Relaxed surfaces of MgCN2 (I-42d)

Miller indices refer to the conventional cell with roughly a = 9.1 Å, c = 5.5 Å. A slab's termination, or an adsorbate's site, needn't be the most stable one. Unless it was free, the lattice is the bulk crystal's, which may come from another functional.

A (100) slab (12 C, 12 Mg and 24 N atoms), relaxed in r2SCAN:
48
Lattice="5.5755 0 0 0 8.8971 0 0 0 28.558" pbc="T T F"
N 3.042 5.911 8.174
C 2.091 6.673 8.159
N 1.139 7.435 8.174
Mg 4.879 6.673 8.353
N 5.34 4.763 9.271
N 4.418 8.582 9.271
C 3.447 0.166 9.821
C 0.735 4.283 9.821
Mg 3.414 4.83 9.921
Mg 0.768 8.516 9.921
N 2.453 0.633 10.372
N 1.729 3.816 10.372
N 3.755 6.189 11.49
C 4.879 6.673 11.521
N 0.427 7.156 11.49
Mg 2.091 2.224 11.582
Mg 2.091 6.673 12.545
N 0.405 1.691 12.629
C 4.879 2.224 12.611
N 3.777 2.757 12.629
N 1.819 5.046 13.797
N 2.362 8.3 13.797
Mg 0.697 0.454 14.279
Mg 3.485 3.995 14.279
C 0.697 5.021 14.279
C 3.485 8.324 14.279
N 5.15 5.046 14.761
N 4.607 8.3 14.761
N 0.989 1.691 15.929
C 2.091 2.224 15.947
N 3.193 2.757 15.929
Mg 4.879 6.673 16.013
Mg 4.879 2.224 16.976
C 2.091 6.673 17.037
N 3.214 6.189 17.068
N 0.967 7.156 17.068
N 4.516 0.633 18.186
N 5.241 3.816 18.186
Mg 3.556 4.83 18.637
Mg 0.626 8.516 18.637
C 3.523 0.166 18.737
C 0.659 4.283 18.737
N 1.63 4.763 19.287
N 2.552 8.582 19.287
Mg 2.091 6.673 20.205
N 3.927 5.911 20.384
C 4.879 6.673 20.399
N 0.255 7.435 20.384

A (210) slab (24 C, 24 Mg and 48 N atoms), relaxed in r2SCAN with the first 42 atoms held:
96
Lattice="5.5755 0 0 0 19.8945 0 0 0 27.6957" pbc="T T F"
C 4.879 11.673 11.391
C 3.485 8.426 11.595
N 3.762 12.11 11.633
Mg 0.697 18.501 11.659
N 4.601 19.669 11.685
N 4.601 8.183 12.031
Mg 0.697 9.352 12.058
N 3.762 15.743 12.083
C 3.485 19.427 12.122
C 4.879 16.179 12.326
Mg 4.879 6.168 12.454
N 0.419 16.635 12.53
N 2.368 19.223 12.578
N 5.156 2.661 13.128
N 3.207 5.249 13.177
Mg 2.091 15.716 13.252
C 2.091 5.705 13.38
C 0.697 2.457 13.584
N 0.974 6.141 13.623
Mg 3.485 12.532 13.648
N 1.813 13.701 13.675
N 1.813 2.214 14.021
Mg 3.485 3.383 14.047
N 0.974 9.774 14.073
C 0.697 13.458 14.111
C 2.091 10.211 14.316
Mg 2.091 0.2 14.444
N 3.207 10.667 14.519
N 5.156 13.255 14.567
N 2.368 16.587 15.118
Mg 4.879 9.748 15.242
N 0.419 19.175 15.166
C 4.879 19.631 15.369
N 3.762 0.173 15.612
Mg 0.697 6.564 15.638
C 3.485 16.384 15.574
N 4.601 7.733 15.664
N 4.601 16.141 16.01
Mg 0.697 17.309 16.037
N 3.762 3.806 16.062
C 3.485 7.49 16.101
C 4.879 4.242 16.305
N 2.655 0.188 7.409
C 3.772 19.668 7.507
N 4.935 19.219 7.62
Mg 0.971 0.228 8.406
N 0.37 7.95 8.626
Mg 5.079 17.452 8.563
C 4.945 7.281 8.692
N 3.898 6.607 8.784
N 5.447 15.356 9.145
N 3.193 17.058 9.196
Mg 2.108 7.376 9.374
C 2.176 17.665 9.423
C 0.862 14.745 9.491
Mg 3.594 4.758 9.69
N 1.114 18.243 9.657
N 1.015 1.664 9.929
N 1.874 14.137 9.856
C 2.136 2.162 10.028
N 3.251 2.656 10.114
N 1.762 5.439 10.09
Mg 3.585 15.276 10.076
C 0.695 5.065 10.511
Mg 1.99 12.38 10.791
N 5.182 4.726 10.972
Mg 4.922 1.976 11.108
N 2.373 8.63 11.127
N 0.424 11.24 11.196
N 0.424 4.676 16.499
N 2.373 7.286 16.569
Mg 4.922 13.939 16.588
N 5.182 11.189 16.724
Mg 1.99 3.535 16.905
C 0.695 10.851 17.185
Mg 3.585 0.639 17.62
N 1.762 10.476 17.605
N 3.251 13.26 17.582
C 2.136 13.754 17.668
N 1.874 1.778 17.84
N 1.015 14.252 17.766
Mg 3.594 11.158 18.005
N 1.114 17.567 18.039
C 0.862 1.171 18.205
Mg 2.108 8.54 18.321
C 2.176 18.145 18.273
N 3.193 18.752 18.499
N 5.447 0.56 18.551
N 3.898 9.308 18.912
C 4.945 8.635 19.004
N 0.37 7.965 19.07
Mg 5.079 18.358 19.133
Mg 0.971 15.688 19.29
N 4.935 16.592 20.076
C 3.772 16.142 20.188
N 2.655 15.728 20.286
